Relaxed surfaces of Ni3Pt (Pm-3m)

Miller indices refer to the conventional cell with roughly a = 3.6 Å. A slab's termination, or an adsorbate's site, needn't be the most stable one. Unless it was free, the lattice is the bulk crystal's, which may come from another functional.

A (111) slab (12 Ni and 4 Pt atoms, net moment 10.8 μB), relaxed in RPBE:
16
Lattice="5.2143 0 0 2.6071 4.5157 0 0 0 20.6061" pbc="T T F"
Pt 5.214 3.01 7.103
Ni 1.276 0.737 7.164
Ni 3.938 0.737 7.164
Ni 2.607 3.042 7.164
Ni 5.214 1.511 9.243
Ni 3.916 3.76 9.243
Ni 6.513 3.76 9.243
Pt 2.607 1.505 9.261
Pt 0 0 11.345
Ni 3.916 2.261 11.363
Ni 6.513 2.261 11.363
Ni 5.214 4.51 11.363
Ni 1.331 0.769 13.442
Ni 3.883 0.769 13.442
Ni 2.607 2.979 13.442
Pt 5.214 3.01 13.503

A (111) slab with H added as an adsorbate (1 H, 12 Ni and 4 Pt atoms, net moment 10.9 μB), relaxed in RPBE with the first 8 atoms held:
17
Lattice="5.2143 0 0 2.6071 4.5157 0 0 0 20.6061" pbc="T T F"
Ni 1.276 0.737 5.914
Ni 3.938 0.737 5.914
Ni 2.607 3.042 5.914
Pt 5.214 3.01 5.853
Pt 2.607 1.505 8.011
Ni 5.214 1.511 7.993
Ni 3.916 3.76 7.993
Ni 6.513 3.76 7.993
Pt 0 0 10.124
Ni 3.916 2.261 10.105
Ni 6.512 2.261 10.105
Ni 5.214 4.509 10.105
Ni 1.326 0.765 12.222
Ni 3.888 0.765 12.222
Ni 2.607 2.985 12.222
Pt 5.214 3.01 12.222
H 2.607 1.505 13.101

A (111) slab with H added as an adsorbate (1 H, 12 Ni and 4 Pt atoms, net moment 10.9 μB), relaxed in RPBE with the first 8 atoms held:
17
Lattice="5.2143 0 0 2.6071 4.5157 0 0 0 20.6061" pbc="T T F"
Ni 1.276 0.737 5.914
Ni 3.938 0.737 5.914
Ni 2.607 3.042 5.914
Pt 5.214 3.01 5.853
Pt 2.607 1.505 8.011
Ni 5.214 1.511 7.993
Ni 3.916 3.76 7.993
Ni 6.513 3.76 7.993
Ni 3.92 2.256 10.113
Ni 6.51 2.256 10.113
Pt 2.608 4.506 10.094
Ni 5.215 4.512 10.126
Ni 1.332 0.74 12.216
Ni 3.883 0.74 12.216
Ni 2.608 2.966 12.185
Pt 5.215 3.024 12.29
H 5.214 1.45 13.14

A (111) slab with OH added as an adsorbate (1 H, 12 Ni, 1 O and 4 Pt atoms, net moment 11.1 μB), relaxed in RPBE with the first 8 atoms held:
18
Lattice="5.2143 0 0 2.6071 4.5157 0 0 0 20.6061" pbc="T T F"
Ni 1.276 0.737 5.914
Ni 3.938 0.737 5.914
Ni 2.607 3.042 5.914
Pt 5.214 3.01 5.853
Pt 2.607 1.505 8.011
Ni 5.214 1.511 7.993
Ni 3.916 3.76 7.993
Ni 6.513 3.76 7.993
Ni 2.607 0.002 10.096
Ni 1.305 2.257 10.096
Ni 3.909 2.257 10.096
Pt 0 0 10.178
Pt 5.215 3.01 12.171
Ni 1.275 0.736 12.276
Ni 3.94 0.736 12.276
Ni 2.607 3.043 12.276
O 2.607 1.505 13.561
H 2.608 1.505 14.531
